Relaxed structures: P42/mnm IrO2(100) on P213 CoSi(110)

2 cells of IrO2(100) on 1 of CoSi(110), with [010] along [001]; the film is strained by −2.1% and −2.1% in the plane and +2.8% along its normal. The learned potential PET-MAD placed the film on the substrate, for up to three pairs of terminations. DFT then relaxed up to 6 Å on each side of the interface, with the rest of the substrate held and the rest of the film rigid, and the same atoms of each slab alone.

The interface (16 Co, 12 Ir, 24 O and 16 Si atoms), relaxed in r2SCAN+rVV10:
68
Lattice="4.3759 0 0 0 6.1884 0 0 0 40.32" pbc="T T F"
Si 2.651 6.063 7.207
Si 1.74 3.649 7.765
Co 0.485 5.526 7.781
Co 3.889 3.165 8.424
Co 1.746 1.526 8.595
Si 3.974 1.011 9.1
Co 2.652 5.308 9.342
Si 0.41 4.651 9.853
Si 2.595 3.07 10.217
Si 1.777 0.593 10.789
Co 0.465 2.43 10.813
Co 3.909 0.003 11.461
Co 1.726 4.641 11.709
Co 2.651 2.203 12.348
Si 3.966 4.063 12.335
Si 0.41 1.547 12.912
Si 2.598 0 13.3
Si 1.772 3.68 13.883
Co 0.453 5.545 13.905
Co 3.922 3.104 14.511
Co 1.714 1.549 14.773
Si 3.958 0.971 15.454
Co 2.645 5.302 15.476
Si 0.396 4.641 16.039
Si 2.574 3.116 16.322
Co 0.446 2.421 16.945
Si 1.77 0.56 17.039
Co 3.933 6.183 17.75
Co 1.746 4.638 17.88
Co 2.748 2.22 18.286
Si 4.027 4.069 18.531
Si 0.105 1.43 19.417
O 1.711 1.687 19.77
O 1.672 4.73 19.817
Ir 2.806 0.057 20.472
Ir 2.853 3.269 20.518
O 3.982 1.649 21.158
O 3.766 4.775 21.377
O 1.66 0.122 22.116
O 1.652 3.238 22.14
Ir 0.713 1.676 22.896
Ir 0.667 4.771 22.884
O 4.134 0.14 23.708
O 4.133 3.216 23.713
O 1.936 1.683 24.395
O 1.948 4.776 24.355
Ir 2.861 0.134 25.186
Ir 2.859 3.229 25.189
O 3.749 1.682 26.042
O 3.749 4.776 26.042
O 1.561 0.135 26.642
O 1.561 3.229 26.642
Ir 0.673 1.687 27.492
Ir 0.673 4.781 27.492
O 4.155 0.139 28.344
O 4.155 3.233 28.344
O 1.967 1.686 28.951
O 1.967 4.78 28.951
Ir 2.867 0.139 29.808
Ir 2.867 3.233 29.808
O 3.808 1.687 30.622
O 3.808 4.781 30.622
O 1.579 0.138 31.266
O 1.579 3.233 31.266
Ir 0.637 1.686 32.121
Ir 0.637 4.78 32.121
O 0.096 0.139 33.141
O 0.096 3.233 33.141

The strained slab of P42/mnm IrO2(100) alone (12 Ir and 24 O atoms), relaxed in r2SCAN+rVV10:
36
Lattice="4.3759 0 0 0 6.1884 0 0 0 26.88" pbc="T T F"
O 2.101 1.684 6.744
O 2.1 4.779 6.744
Ir 2.798 0.137 7.664
Ir 2.798 3.232 7.664
O 3.782 1.685 8.469
O 3.782 4.779 8.469
O 1.643 0.138 9.224
O 1.643 3.232 9.225
Ir 0.64 1.684 9.968
Ir 0.64 4.779 9.968
O 4.106 0.137 10.814
O 4.107 3.232 10.814
O 1.927 1.685 11.456
O 1.927 4.779 11.456
Ir 2.829 0.137 12.29
Ir 2.829 3.232 12.29
O 3.72 1.685 13.141
O 3.72 4.779 13.141
O 1.531 0.138 13.741
O 1.531 3.232 13.741
Ir 0.643 1.689 14.591
Ir 0.643 4.784 14.591
O 4.126 0.141 15.444
O 4.126 3.236 15.444
O 1.937 1.689 16.051
O 1.937 4.783 16.051
Ir 2.837 0.142 16.908
Ir 2.837 3.236 16.908
O 3.778 1.69 17.721
O 3.778 4.784 17.721
O 1.549 0.141 18.365
O 1.549 3.235 18.365
Ir 0.608 1.689 19.22
Ir 0.608 4.783 19.22
O 0.067 0.142 20.241
O 0.067 3.236 20.241
